Relaxed structures: P-4m2 AlInAs2(100) [zincblende (110)] on P3221 SiO2(10-11)

4 cells of AlInAs2(100) on 3 of SiO2(10-11), with [011] along [2-1-1-3]; the film is strained by +1.6% and +0.8% in the plane and −0.7% along its normal. The learned potential PET-MAD placed the film on the substrate, for up to three pairs of terminations. DFT then relaxed up to 6 Å on each side of the interface, with the rest of the substrate held and the rest of the film rigid, and the same atoms of each slab alone.

The interface (24 Al, 48 As, 24 In, 108 O and 54 Si atoms), relaxed in r2SCAN+rVV10:
258
Lattice="2.437 6.8404 0 -12.185 6.8404 0 0 0 57.6" pbc="T T F"
O -8.968 6.982 7.207
O -4.094 6.982 7.207
O 0.78 6.982 7.207
O -6.568 5.485 7.354
O -1.694 5.485 7.354
O -9.005 12.325 7.354
Si -7.606 6.693 7.817
Si -2.732 6.693 7.817
Si 2.142 6.693 7.817
O -3.172 3.316 7.939
O -10.483 10.157 7.939
O -5.609 10.157 7.939
Si -6.869 4.304 8.396
Si -1.995 4.304 8.396
Si -9.306 11.144 8.396
O -11.675 7.887 8.551
O -6.801 7.887 8.551
O -1.927 7.887 8.551
Si -4.204 2.579 8.944
Si 0.67 2.579 8.944
Si -6.641 9.419 8.944
O -5.615 3.442 8.961
O -0.741 3.442 8.961
O -8.052 10.282 8.961
O -7.765 5.482 9.395
O -2.891 5.482 9.395
O -10.202 12.323 9.395
O -3.419 2.608 10.393
O -10.73 9.449 10.393
O -5.856 9.449 10.393
Si -8.576 5.924 10.786
Si -3.702 5.924 10.786
Si 1.172 5.924 10.786
O -8.772 7.538 10.765
O -3.898 7.538 10.765
O 0.976 7.538 10.765
O -5.158 5.261 10.987
O -0.284 5.261 10.987
O -7.595 12.101 10.987
Si -2.355 1.904 11.404
Si -9.666 8.745 11.404
Si -4.792 8.745 11.404
O -1.33 3.045 11.983
O -7.618 5.372 11.961
O -2.744 5.372 11.961
O -8.641 9.886 11.983
O -3.767 9.886 11.983
O -10.055 12.213 11.961
Si -6.179 4.657 12.109
Si -1.305 4.657 12.109
Si -8.616 11.497 12.109
O -10.51 8.105 12.619
O -5.636 8.105 12.619
O -0.762 8.105 12.619
O -5.636 5.041 13.577
O -0.762 5.041 13.577
O -8.073 11.881 13.577
Si -11.053 8.488 14.087
Si -6.179 8.488 14.087
Si -1.305 8.488 14.087
O -3.767 3.26 14.214
O 1.107 3.26 14.214
O -6.204 10.1 14.214
O -0.345 1.033 14.282
O -7.656 7.874 14.282
O -2.782 7.874 14.282
Si -4.701 4.455 14.759
Si 0.173 4.455 14.759
Si -7.138 11.295 14.759
O -10.093 7.877 15.236
O -5.219 7.877 15.236
O -0.345 7.877 15.236
O -8.641 5.65 15.304
O -3.767 5.65 15.304
O 1.107 5.65 15.304
Si -8.616 7.262 15.431
Si -3.742 7.262 15.431
Si 1.132 7.262 15.431
O -5.636 3.869 15.941
O -0.762 3.869 15.941
O -8.073 10.709 15.941
O -0.762 0.805 16.899
O -8.073 7.645 16.899
O -3.199 7.645 16.899
Si -6.179 4.253 17.409
Si -1.305 4.253 17.409
Si -8.616 11.093 17.409
O -6.204 5.864 17.536
O -1.33 5.864 17.536
O -8.641 12.705 17.536
O -2.782 3.638 17.604
O -10.093 10.478 17.604
O -5.219 10.478 17.604
Si -12.012 7.059 18.081
Si -7.138 7.059 18.081
Si -2.264 7.059 18.081
O -5.219 3.641 18.557
O -0.345 3.641 18.557
O -11.078 8.255 18.626
O -6.204 8.255 18.626
O -1.33 8.255 18.626
O -7.656 10.481 18.557
Si -3.742 3.026 18.752
Si -11.053 9.866 18.752
Si -6.179 9.866 18.752
O -8.073 6.474 19.262
O -3.199 6.474 19.262
O 1.675 6.474 19.262
O -3.199 3.41 20.221
O -10.51 10.25 20.221
O -5.636 10.25 20.221
Si -3.721 6.851 20.748
Si 1.197 6.86 20.742
O -1.238 1.636 20.816
Si -8.56 6.788 20.777
O -8.706 8.395 20.895
O -3.876 8.449 20.94
O -9.975 6.062 21.026
O -5.14 6.141 21.008
O -0.273 6.264 20.975
Si -2.194 2.821 21.327
Si -9.634 9.602 21.399
Si -4.782 9.669 21.487
O -1.265 4.017 21.866
O 2.182 6.24 21.852
O -7.54 6.304 21.943
O -2.693 6.303 21.858
O -6.255 4.006 22.012
O -8.679 10.747 22.006
Si -1.258 5.621 22.079
Si -8.59 12.36 22.128
Si -6.103 5.602 22.189
O -3.173 2.198 22.454
O -10.69 9.055 22.502
O -5.681 9.157 22.763
O -0.768 5.928 23.582
O -8.14 12.697 23.629
O -5.51 5.923 23.674
O -3.369 4.422 23.813
Si -3.629 2.829 23.853
O 1.332 4.383 23.995
Si -11.063 9.624 23.96
O -2.74 9.399 24.23
Si -6.09 9.421 24.319
O -0.366 2.467 24.456
O -6.324 10.998 24.53
Si -4.202 5.577 24.604
Si 0.419 5.571 24.606
O -7.454 8.646 24.718
O -3.306 6.918 24.771
O 1.363 6.862 24.795
Si -7.352 12.181 24.939
O -2.812 2.068 25
O -10.067 8.948 25.011
Si -3.402 8.418 25.335
Si -1.323 1.53 25.377
O -8.882 6.598 25.383
O -4.967 8.882 25.391
Si -8.77 8.179 25.526
O -0.214 5.114 26.044
O -4.465 5.038 26.076
O -8.345 11.748 26.122
As -2.173 8.727 27.43
As -7.147 5.224 27.516
Al -4.865 4.401 27.613
As 0.636 5.427 27.63
Al -9.137 11.293 27.565
Al 0.379 7.971 27.671
As -8.875 8.813 27.766
Al -6.963 7.435 28.354
In -0.899 4.428 29.575
As -3.444 5.116 29.579
In -3.25 7.733 29.608
In -10.608 7.828 29.591
As -0.937 1.81 29.732
In -5.76 11.285 29.724
As -8.277 12.063 29.735
As -5.669 8.652 29.935
Al -4.487 4.388 31.711
As 0.434 5.33 31.687
As -1.95 8.724 31.692
As -9.294 8.757 31.698
As -6.816 5.321 31.777
Al -6.976 7.795 31.819
Al 0.358 7.817 31.762
Al -9.431 11.255 31.752
As -0.948 1.771 33.797
In -0.863 4.403 33.797
As -3.385 5.191 33.797
In -10.611 7.823 33.797
In -3.3 7.823 33.797
As -5.822 8.611 33.797
In -5.737 11.243 33.797
As -8.259 12.032 33.797
Al -4.513 4.398 35.854
As -6.827 5.329 35.852
As 0.484 5.329 35.852
Al -6.95 7.818 35.854
Al 0.361 7.818 35.854
As -9.264 8.749 35.852
As -1.953 8.749 35.852
Al -9.387 11.238 35.854
As -0.948 1.771 37.909
In -0.863 4.403 37.908
As -3.385 5.191 37.909
In -10.611 7.823 37.908
In -3.3 7.823 37.908
As -5.822 8.611 37.909
In -5.737 11.243 37.908
As -8.259 12.032 37.909
Al -4.513 4.398 39.966
As -6.827 5.329 39.964
As 0.484 5.329 39.964
Al -6.95 7.818 39.966
Al 0.361 7.818 39.966
As -9.264 8.749 39.964
As -1.953 8.749 39.964
Al -9.387 11.238 39.966
As -0.948 1.771 42.021
In -0.863 4.403 42.02
As -3.385 5.191 42.021
In -10.611 7.823 42.02
In -3.3 7.823 42.02
As -5.822 8.611 42.021
In -5.737 11.243 42.02
As -8.259 12.032 42.021
Al -4.513 4.398 44.078
As -6.827 5.329 44.076
As 0.484 5.329 44.076
Al -6.95 7.818 44.078
Al 0.361 7.818 44.078
As -9.264 8.749 44.076
As -1.953 8.749 44.076
Al -9.387 11.238 44.078
As -0.967 1.748 46.144
In -0.87 4.39 46.107
As -3.404 5.168 46.144
In -10.618 7.81 46.107
In -3.307 7.81 46.107
As -5.841 8.588 46.144
In -5.744 11.23 46.107
As -8.278 12.008 46.144
As -6.822 5.321 48.194
As 0.489 5.321 48.194
As -9.259 8.741 48.194
As -1.948 8.741 48.194
Al -4.507 4.386 48.251
Al -6.944 7.806 48.251
Al 0.367 7.806 48.251
Al -9.381 11.226 48.251
In -1.214 4.144 49.763
In -10.963 7.564 49.763
In -3.651 7.564 49.763
In -6.088 10.985 49.763
As -1.107 1.641 50.408
As -3.544 5.061 50.408
As -5.981 8.481 50.408
As -8.418 11.902 50.408

The strained slab of P-4m2 AlInAs2(100) [zincblende (110)] alone (24 Al, 48 As and 24 In atoms), relaxed in r2SCAN+rVV10:
96
Lattice="2.437 6.8404 0 -12.185 6.8404 0 0 0 38.4" pbc="T T F"
As -6.958 5.261 7.66
As 0.353 5.262 7.661
As -9.395 8.682 7.661
As -2.084 8.682 7.66
Al -4.866 4.17 8.409
Al -7.304 7.59 8.409
Al 0.007 7.591 8.409
Al -9.741 11.011 8.409
In -0.859 4.424 9.872
In -10.607 7.844 9.872
In -3.296 7.844 9.872
In -5.733 11.264 9.872
As -0.943 1.79 10.041
As -3.38 5.21 10.041
As -5.817 8.63 10.04
As -8.254 12.05 10.041
As -6.875 5.322 12.019
As 0.436 5.323 12.019
As -9.312 8.743 12.019
As -2.002 8.743 12.019
Al -4.545 4.4 12.079
Al -6.982 7.82 12.079
Al 0.329 7.821 12.079
Al -9.419 11.241 12.079
As -0.97 1.776 14.109
In -0.885 4.408 14.108
As -3.407 5.197 14.109
In -10.633 7.828 14.108
In -3.322 7.828 14.108
As -5.844 8.617 14.109
In -5.759 11.248 14.108
As -8.281 12.037 14.109
Al -4.535 4.403 16.166
As -6.849 5.335 16.164
As 0.462 5.335 16.164
Al -6.971 7.824 16.166
Al 0.34 7.824 16.166
As -9.286 8.755 16.164
As -1.975 8.755 16.164
Al -9.409 11.244 16.166
As -0.97 1.776 18.221
In -0.885 4.408 18.22
As -3.407 5.197 18.221
In -10.633 7.828 18.22
In -3.322 7.828 18.22
As -5.844 8.617 18.221
In -5.759 11.248 18.22
As -8.281 12.037 18.221
Al -4.535 4.403 20.278
As -6.849 5.335 20.276
As 0.462 5.335 20.276
Al -6.971 7.824 20.278
Al 0.34 7.824 20.278
As -9.286 8.755 20.276
As -1.975 8.755 20.276
Al -9.409 11.244 20.278
As -0.97 1.776 22.333
In -0.885 4.408 22.332
As -3.407 5.197 22.333
In -10.633 7.828 22.332
In -3.322 7.828 22.332
As -5.844 8.617 22.333
In -5.759 11.248 22.332
As -8.281 12.037 22.333
Al -4.535 4.403 24.39
As -6.849 5.335 24.388
As 0.462 5.335 24.388
Al -6.971 7.824 24.39
Al 0.34 7.824 24.39
As -9.286 8.755 24.388
As -1.975 8.755 24.388
Al -9.409 11.244 24.39
In -0.892 4.395 26.419
In -10.64 7.815 26.419
In -3.329 7.815 26.419
In -5.766 11.235 26.419
As -0.988 1.753 26.456
As -3.425 5.173 26.456
As -5.862 8.593 26.456
As -8.299 12.014 26.456
As -6.844 5.326 28.506
As 0.467 5.327 28.506
As -9.281 8.747 28.506
As -1.97 8.747 28.506
Al -4.528 4.391 28.563
Al -6.965 7.811 28.563
Al 0.346 7.811 28.563
Al -9.402 11.232 28.563
In -1.236 4.15 30.075
In -10.984 7.57 30.075
In -3.673 7.57 30.075
In -6.11 10.99 30.075
As -1.129 1.646 30.72
As -3.566 5.067 30.72
As -6.003 8.487 30.72
As -8.44 11.907 30.72

The interface (24 Al, 48 As, 24 In, 108 O and 54 Si atoms), relaxed in r2SCAN+rVV10:
258
Lattice="2.437 6.8404 0 -12.185 6.8404 0 0 0 57.6" pbc="T T F"
O -0.618 2.595 6.613
O -7.929 9.435 6.613
O -3.055 9.435 6.613
Si -1.241 3.105 7.906
Si -8.552 9.945 7.906
Si -3.678 9.945 7.906
O -6.097 4.836 8.105
O -1.223 4.836 8.105
O -8.534 11.677 8.105
O -2.802 2.795 8.293
O -10.113 9.635 8.293
O -5.239 9.635 8.293
Si -6.719 5.871 9.068
Si -1.845 5.871 9.068
Si -9.156 12.712 9.068
O -11.034 7.322 9.164
O -6.16 7.322 9.164
O -1.286 7.322 9.164
O -0.416 2.668 9.302
O -7.727 9.509 9.302
O -2.853 9.509 9.302
Si -3.779 2.146 9.355
Si -11.091 8.986 9.355
Si -6.216 8.986 9.355
O -8.015 5.514 9.911
O -3.141 5.514 9.911
O 1.733 5.514 9.911
O -3.243 2.411 10.863
O -10.554 9.251 10.863
O -5.68 9.251 10.863
Si -8.625 5.906 11.385
Si -3.751 5.906 11.385
Si 1.123 5.906 11.385
O -5.261 5.304 11.48
O -0.387 5.304 11.48
O -8.641 7.499 11.488
O -3.767 7.499 11.488
O 1.107 7.499 11.488
O -7.698 12.145 11.48
Si -2.279 1.862 12.014
Si -9.59 8.702 12.014
Si -4.716 8.702 12.014
O -7.673 5.252 12.5
O -2.799 5.252 12.5
O -10.11 12.092 12.5
O -1.33 3.045 12.559
O -8.641 9.886 12.559
O -3.767 9.886 12.559
Si -6.179 4.657 12.686
Si -1.305 4.657 12.686
Si -8.616 11.497 12.686
O -10.51 8.105 13.196
O -5.636 8.105 13.196
O -0.762 8.105 13.196
O -5.636 5.041 14.154
O -0.762 5.041 14.154
O -8.073 11.881 14.154
Si -11.053 8.488 14.664
Si -6.179 8.488 14.664
Si -1.305 8.488 14.664
O -3.767 3.26 14.791
O 1.107 3.26 14.791
O -6.204 10.1 14.791
O -0.345 1.033 14.859
O -7.656 7.874 14.859
O -2.782 7.874 14.859
Si -4.701 4.455 15.336
Si 0.173 4.455 15.336
Si -7.138 11.295 15.336
O -10.093 7.877 15.812
O -5.219 7.877 15.812
O -0.345 7.877 15.812
O -8.641 5.65 15.881
O -3.767 5.65 15.881
O 1.107 5.65 15.881
Si -8.616 7.262 16.007
Si -3.742 7.262 16.007
Si 1.132 7.262 16.007
O -5.636 3.869 16.517
O -0.762 3.869 16.517
O -8.073 10.709 16.517
O -0.762 0.805 17.476
O -8.073 7.645 17.476
O -3.199 7.645 17.476
Si -6.179 4.253 17.986
Si -1.305 4.253 17.986
Si -8.616 11.093 17.986
O -6.204 5.864 18.112
O -1.33 5.864 18.112
O -8.641 12.705 18.112
O -2.782 3.638 18.181
O -10.093 10.478 18.181
O -5.219 10.478 18.181
Si -12.012 7.059 18.657
Si -7.138 7.059 18.657
Si -2.264 7.059 18.657
O -5.219 3.641 19.134
O -0.345 3.641 19.134
O -7.656 10.481 19.134
O -11.078 8.255 19.202
O -6.204 8.255 19.202
O -1.33 8.255 19.202
Si -3.742 3.026 19.329
Si -11.053 9.866 19.329
Si -6.179 9.866 19.329
O -8.073 6.474 19.839
O -3.199 6.474 19.839
O 1.675 6.474 19.839
O -3.199 3.41 20.797
O -10.51 10.25 20.797
O -5.636 10.25 20.797
O -1.29 1.572 21.432
Si -8.469 6.752 21.415
Si 1.402 6.817 21.417
Si -3.501 6.869 21.381
O -3.657 8.48 21.377
O -8.983 8.273 21.644
O -9.627 5.714 21.824
O -4.837 6.133 21.839
Si -2.233 2.782 21.909
Si -4.628 9.649 21.902
O 0.142 6.012 21.988
Si -9.804 9.594 22.098
O -6.181 4.023 22.435
O -2.353 6.41 22.411
O -9.565 13.284 22.418
O -1.29 3.935 22.476
O -7.272 6.465 22.463
O -8.802 10.719 22.653
Si -1.112 5.487 22.848
Si -5.977 5.569 22.818
Si -8.395 12.256 22.849
O -3.321 2.27 22.951
O -5.612 9.004 23.003
O -10.928 9.293 23.226
Si -3.865 2.484 24.426
O -5.588 5.608 24.39
O -7.986 12.431 24.432
O -0.94 5.503 24.452
O -3.025 9.067 24.467
Si -6.159 9.351 24.458
O -7.725 9.04 24.582
Si -11.317 9.139 24.794
O -5.877 10.909 24.804
O -0.504 1.454 24.931
O -3.571 3.985 24.971
O -0.727 8.115 25.207
Si -9.143 5.314 25.42
O -8.2 6.606 25.405
O -3.424 6.623 25.365
O 0.62 3.717 25.545
Si -4.414 5.305 25.503
O -10.064 8.415 25.498
O -5.36 8.429 25.519
Si -3.752 8.186 25.6
Si -8.49 8.17 25.715
Si -0.209 5.074 25.829
Si -1.732 0.992 25.899
O 0.886 6.229 26.149
O -3.291 8.748 27.046
O -7.918 8.52 27.157
O -1.911 1.745 27.26
As -6.915 11.676 27.815
As -1.557 4.922 27.902
Al -4.102 5.581 27.983
Al -6.763 9.179 28.237
As -11.191 8.471 28.282
As -4.354 8.129 28.413
Al -1.249 2.515 28.608
Al -8.803 12.988 28.718
In -7.726 5.792 29.997
As -5.189 4.96 30.148
In -0.375 5.939 30.083
In -2.837 9.185 30.322
As -2.731 1.699 30.397
As -7.551 8.414 30.409
In -10.03 9.211 30.415
As -10.096 11.852 30.401
As -1.687 4.949 32.227
As -6.554 11.755 32.221
Al -4.05 5.779 32.283
Al -1.593 2.454 32.4
As -11.477 8.327 32.4
As -4.153 8.269 32.38
Al -6.422 9.254 32.391
Al -8.895 12.693 32.378
As -2.723 1.616 34.398
As -5.16 5.037 34.398
In -7.682 5.825 34.397
In -0.371 5.825 34.397
As -7.597 8.457 34.398
In -10.119 9.245 34.397
In -2.808 9.245 34.397
As -10.034 11.877 34.398
Al -1.595 2.41 36.454
As -1.718 4.899 36.452
Al -4.032 5.83 36.454
As -11.466 8.319 36.452
As -4.155 8.319 36.452
Al -6.469 9.25 36.454
As -6.592 11.739 36.452
Al -8.906 12.67 36.454
As -2.723 1.616 38.509
As -5.16 5.037 38.509
In -7.682 5.825 38.508
In -0.371 5.825 38.508
As -7.597 8.457 38.509
In -10.119 9.245 38.508
In -2.808 9.245 38.508
As -10.034 11.877 38.509
Al -1.595 2.41 40.566
As -1.718 4.899 40.564
Al -4.032 5.83 40.566
As -11.466 8.319 40.564
As -4.155 8.319 40.564
Al -6.469 9.25 40.566
As -6.592 11.739 40.564
Al -8.906 12.67 40.566
As -2.723 1.616 42.621
As -5.16 5.037 42.621
In -7.682 5.825 42.62
In -0.371 5.825 42.62
As -7.597 8.457 42.621
In -10.119 9.245 42.62
In -2.808 9.245 42.62
As -10.034 11.877 42.621
Al -1.595 2.41 44.678
As -1.718 4.899 44.676
Al -4.032 5.83 44.678
As -11.466 8.319 44.676
As -4.155 8.319 44.676
Al -6.469 9.25 44.678
As -6.592 11.739 44.676
Al -8.906 12.67 44.678
As -2.704 1.64 46.744
As -5.141 5.06 46.744
In -7.675 5.838 46.707
In -0.363 5.838 46.707
As -7.578 8.48 46.744
In -10.111 9.258 46.707
In -2.8 9.258 46.707
As -10.015 11.9 46.744
As -1.723 4.907 48.794
As -11.471 8.327 48.794
As -4.16 8.327 48.794
As -6.597 11.747 48.794
Al -1.601 2.422 48.851
Al -4.038 5.842 48.851
Al -6.475 9.262 48.851
Al -8.912 12.682 48.851
In -7.33 6.084 50.363
In -0.019 6.084 50.363
In -9.768 9.504 50.363
In -2.457 9.504 50.363
As -2.564 1.746 51.008
As -5.001 5.167 51.008
As -7.438 8.587 51.008
As -9.875 12.007 51.008

The interface (24 Al, 48 As, 24 In, 108 O and 54 Si atoms), relaxed in r2SCAN+rVV10:
258
Lattice="2.437 6.8404 0 -12.185 6.8404 0 0 0 57.6" pbc="T T F"
O -8.968 6.982 7.145
O -4.094 6.982 7.145
O 0.78 6.982 7.145
O -6.568 5.485 7.292
O -1.694 5.485 7.292
O -9.005 12.325 7.292
Si -7.606 6.693 7.755
Si -2.732 6.693 7.755
Si 2.142 6.693 7.755
O -3.172 3.316 7.877
O -10.483 10.157 7.877
O -5.609 10.157 7.877
Si -6.869 4.304 8.335
Si -1.995 4.304 8.335
Si -9.306 11.144 8.335
O -11.675 7.887 8.489
O -6.801 7.887 8.489
O -1.927 7.887 8.489
Si -4.204 2.579 8.882
Si 0.67 2.579 8.882
O -5.615 3.442 8.899
O -0.741 3.442 8.899
Si -6.641 9.419 8.882
O -8.052 10.282 8.899
O -7.765 5.482 9.333
O -2.891 5.482 9.333
O -10.202 12.323 9.333
O -3.419 2.608 10.331
O -10.73 9.449 10.331
O -5.856 9.449 10.331
Si -8.576 5.924 10.724
Si -3.702 5.924 10.724
Si 1.172 5.924 10.724
O -8.772 7.538 10.703
O -3.898 7.538 10.703
O 0.976 7.538 10.703
O -5.158 5.261 10.925
O -0.284 5.261 10.925
O -7.595 12.101 10.925
Si -2.355 1.904 11.342
Si -9.666 8.745 11.342
Si -4.792 8.745 11.342
O -1.33 3.045 11.921
O -7.618 5.372 11.899
O -2.744 5.372 11.899
O -8.641 9.886 11.921
O -3.767 9.886 11.921
O -10.055 12.213 11.899
Si -6.179 4.657 12.047
Si -1.305 4.657 12.047
Si -8.616 11.497 12.047
O -10.51 8.105 12.557
O -5.636 8.105 12.557
O -0.762 8.105 12.557
O -5.636 5.041 13.515
O -0.762 5.041 13.515
O -8.073 11.881 13.515
Si -11.053 8.488 14.025
Si -6.179 8.488 14.025
Si -1.305 8.488 14.025
O -0.345 1.033 14.22
O -3.767 3.26 14.152
O 1.107 3.26 14.152
O -7.656 7.874 14.22
O -2.782 7.874 14.22
O -6.204 10.1 14.152
Si -4.701 4.455 14.697
Si 0.173 4.455 14.697
Si -7.138 11.295 14.697
O -8.641 5.65 15.242
O -3.767 5.65 15.242
O 1.107 5.65 15.242
O -10.093 7.877 15.174
O -5.219 7.877 15.174
O -0.345 7.877 15.174
Si -8.616 7.262 15.369
Si -3.742 7.262 15.369
Si 1.132 7.262 15.369
O -5.636 3.869 15.879
O -0.762 3.869 15.879
O -8.073 10.709 15.879
O -0.762 0.805 16.837
O -8.073 7.645 16.837
O -3.199 7.645 16.837
Si -6.179 4.253 17.347
Si -1.305 4.253 17.347
Si -8.616 11.093 17.347
O -2.782 3.638 17.542
O -6.204 5.864 17.474
O -1.33 5.864 17.474
O -10.093 10.478 17.542
O -5.219 10.478 17.542
O -8.641 12.705 17.474
Si -12.012 7.059 18.019
Si -7.138 7.059 18.019
Si -2.264 7.059 18.019
O -5.219 3.641 18.495
O -0.345 3.641 18.495
O -7.656 10.481 18.495
O -11.078 8.255 18.564
O -6.204 8.255 18.564
O -1.33 8.255 18.564
Si -3.742 3.026 18.69
Si -11.053 9.866 18.69
Si -6.179 9.866 18.69
O -8.073 6.474 19.2
O -3.199 6.474 19.2
O 1.675 6.474 19.2
O -3.199 3.41 20.159
O -10.51 10.25 20.159
O -5.636 10.25 20.159
O -1.248 1.679 20.744
Si -3.76 6.794 20.689
Si -8.527 6.874 20.695
Si 1.174 6.905 20.663
O -8.523 8.496 20.753
O -5.147 6.008 20.933
O -10.013 6.296 20.903
O -0.307 6.342 20.897
O -3.989 8.379 20.917
Si -2.187 2.864 21.295
Si -9.482 9.685 21.258
Si -4.871 9.618 21.449
O -1.245 4.075 21.773
O -2.716 6.297 21.805
O 2.145 6.28 21.782
O -8.567 10.886 21.81
O -7.553 6.297 21.857
O -6.345 3.935 22.018
Si -1.254 5.671 22.02
Si -8.574 12.496 21.997
Si -6.146 5.534 22.119
O -10.422 9.084 22.421
O -3.083 2.273 22.517
O -5.824 9.107 22.7
O -10.542 6.002 23.482
O -0.737 5.995 23.512
O -5.546 5.856 23.595
Si -11.008 9.654 23.792
O 1.314 4.41 23.918
O -3.288 4.471 23.891
O -0.362 2.391 23.979
Si -3.489 2.872 23.955
Si -6.157 9.545 24.239
O -2.607 9.459 24.321
O -6.228 11.145 24.26
Si -4.248 5.612 24.556
Si 0.423 5.596 24.567
O -3.388 7 24.554
Si -9.687 5.482 24.745
O 1.389 6.859 24.78
O -7.51 8.971 24.927
O -10.153 8.986 24.976
O -2.651 2.145 25.137
O -8.697 6.729 25.117
Si -1.116 1.577 25.175
Si -3.45 8.449 25.227
O -4.991 8.992 25.267
Si -8.835 8.27 25.534
O -0.233 5.203 25.979
O -8.176 11.9 25.967
O -4.533 5.207 26.076
In -0.105 2.034 27.445
As -7.363 4.908 27.494
As -2.825 8.139 27.505
As -0.618 4.653 27.647
In -3.177 5.533 27.596
As -9.753 8.17 27.755
In -7.417 12.355 27.839
In -5.127 9.283 28.028
As -1.645 1.255 29.491
Al 0.788 5.629 29.545
Al -1.535 8.991 29.523
As -9.089 11.509 29.63
As -4.239 4.584 29.738
Al -6.558 5.485 29.682
As -6.593 8.004 29.717
Al -8.824 9.059 29.775
In -0.415 2.144 31.648
As -0.281 4.784 31.639
As -2.673 8.187 31.618
In -2.791 5.554 31.696
As -10.073 8.212 31.716
In -5.195 8.978 31.723
In -7.735 12.427 31.685
As -7.663 4.77 31.75
As -1.725 1.213 33.738
As -4.162 4.633 33.738
Al -6.476 5.564 33.74
Al 0.835 5.564 33.74
As -6.599 8.053 33.738
Al -8.913 8.984 33.74
Al -1.602 8.984 33.74
As -9.036 11.473 33.738
In -0.378 2.14 35.794
As -7.604 4.771 35.795
As -0.293 4.771 35.795
In -2.815 5.56 35.794
As -10.041 8.191 35.795
As -2.73 8.191 35.795
In -5.252 8.98 35.794
In -7.689 12.4 35.794
As -1.725 1.213 37.85
As -4.162 4.633 37.85
Al -6.476 5.564 37.852
Al 0.835 5.564 37.852
As -6.599 8.053 37.85
Al -8.913 8.984 37.852
Al -1.602 8.984 37.852
As -9.036 11.473 37.85
In -0.378 2.14 39.906
As -7.604 4.771 39.907
As -0.293 4.771 39.907
In -2.815 5.56 39.906
As -10.041 8.191 39.907
As -2.73 8.191 39.907
In -5.252 8.98 39.906
In -7.689 12.4 39.906
As -1.725 1.213 41.962
As -4.162 4.633 41.962
Al -6.476 5.564 41.964
Al 0.835 5.564 41.964
As -6.599 8.053 41.962
Al -8.913 8.984 41.964
Al -1.602 8.984 41.964
As -9.036 11.473 41.962
In -0.378 2.14 44.018
As -7.604 4.771 44.019
As -0.293 4.771 44.019
In -2.815 5.56 44.018
As -10.041 8.191 44.019
As -2.73 8.191 44.019
In -5.252 8.98 44.018
In -7.689 12.4 44.018
As -1.704 1.223 46.099
As -4.141 4.643 46.099
Al -6.463 5.572 46.05
Al 0.848 5.572 46.05
As -6.578 8.063 46.099
Al -8.9 8.992 46.05
Al -1.589 8.992 46.05
As -9.015 11.483 46.099
As -7.632 4.766 48.082
As -0.321 4.766 48.082
As -10.069 8.187 48.082
As -2.758 8.187 48.082
In -0.41 2.132 48.243
In -2.847 5.552 48.243
In -5.284 8.973 48.243
In -7.721 12.393 48.243
Al -3.72 2.367 49.727
Al -6.157 5.787 49.727
Al 1.154 5.787 49.727
Al -8.595 9.208 49.727
As -1.625 1.282 50.448
As -4.062 4.703 50.448
As -6.499 8.123 50.448
As -8.936 11.543 50.448

The strained slab of P-4m2 AlInAs2(100) [zincblende (110)] alone (24 Al, 48 As and 24 In atoms), relaxed in r2SCAN+rVV10:
96
Lattice="2.437 6.8404 0 -12.185 6.8404 0 0 0 38.4" pbc="T T F"
As -7.449 4.888 7.68
As -0.138 4.888 7.68
As -9.886 8.308 7.678
As -2.576 8.308 7.679
In -0.035 2.386 8.326
In -9.781 5.805 8.326
In -2.472 5.806 8.327
In -4.909 9.226 8.326
Al -6.487 5.564 9.838
Al 0.825 5.564 9.838
Al -8.923 8.984 9.836
Al -1.613 8.984 9.838
As -1.734 1.208 9.893
As -4.171 4.628 9.893
As -6.608 8.049 9.892
As -9.045 11.47 9.892
As -7.598 4.789 11.945
As -0.287 4.79 11.945
As -10.034 8.21 11.944
As -2.724 8.21 11.945
In -0.384 2.147 11.984
In -2.822 5.567 11.983
In -5.259 8.987 11.984
In -7.696 12.407 11.984
As -1.75 1.215 14.012
As -4.187 4.635 14.012
Al -6.501 5.566 14.014
Al 0.81 5.566 14.014
As -6.624 8.055 14.012
Al -8.938 8.986 14.014
Al -1.627 8.986 14.014
As -9.061 11.475 14.012
In -0.403 2.142 16.068
As -7.629 4.773 16.069
As -0.318 4.773 16.069
In -2.84 5.562 16.068
As -10.066 8.193 16.069
As -2.755 8.193 16.069
In -5.277 8.982 16.068
In -7.714 12.402 16.068
As -1.75 1.215 18.124
As -4.187 4.635 18.124
Al -6.501 5.566 18.125
Al 0.81 5.566 18.125
As -6.624 8.055 18.124
Al -8.938 8.986 18.125
Al -1.627 8.986 18.125
As -9.061 11.475 18.124
In -0.403 2.142 20.18
As -7.629 4.773 20.181
As -0.318 4.773 20.181
In -2.84 5.562 20.18
As -10.066 8.193 20.181
As -2.755 8.193 20.181
In -5.277 8.982 20.18
In -7.714 12.402 20.18
As -1.75 1.215 22.236
As -4.187 4.635 22.236
Al -6.501 5.566 22.237
Al 0.81 5.566 22.237
As -6.624 8.055 22.236
Al -8.938 8.986 22.237
Al -1.627 8.986 22.237
As -9.061 11.475 22.236
In -0.403 2.142 24.292
As -7.629 4.773 24.293
As -0.318 4.773 24.293
In -2.84 5.562 24.292
As -10.066 8.193 24.293
As -2.755 8.193 24.293
In -5.277 8.982 24.292
In -7.714 12.402 24.292
Al -6.488 5.574 26.324
Al 0.823 5.574 26.324
Al -8.925 8.994 26.324
Al -1.614 8.994 26.324
As -1.729 1.225 26.372
As -4.166 4.645 26.372
As -6.603 8.065 26.372
As -9.04 11.485 26.372
As -7.657 4.768 28.355
As -0.346 4.768 28.355
As -10.094 8.188 28.355
As -2.783 8.188 28.355
In -0.435 2.134 28.516
In -2.872 5.554 28.516
In -5.309 8.975 28.516
In -7.746 12.395 28.516
Al -3.745 2.369 30
Al -6.182 5.789 30
Al 1.129 5.789 30
Al -8.619 9.21 30
As -1.65 1.284 30.722
As -4.087 4.705 30.722
As -6.524 8.125 30.722
As -8.961 11.545 30.722
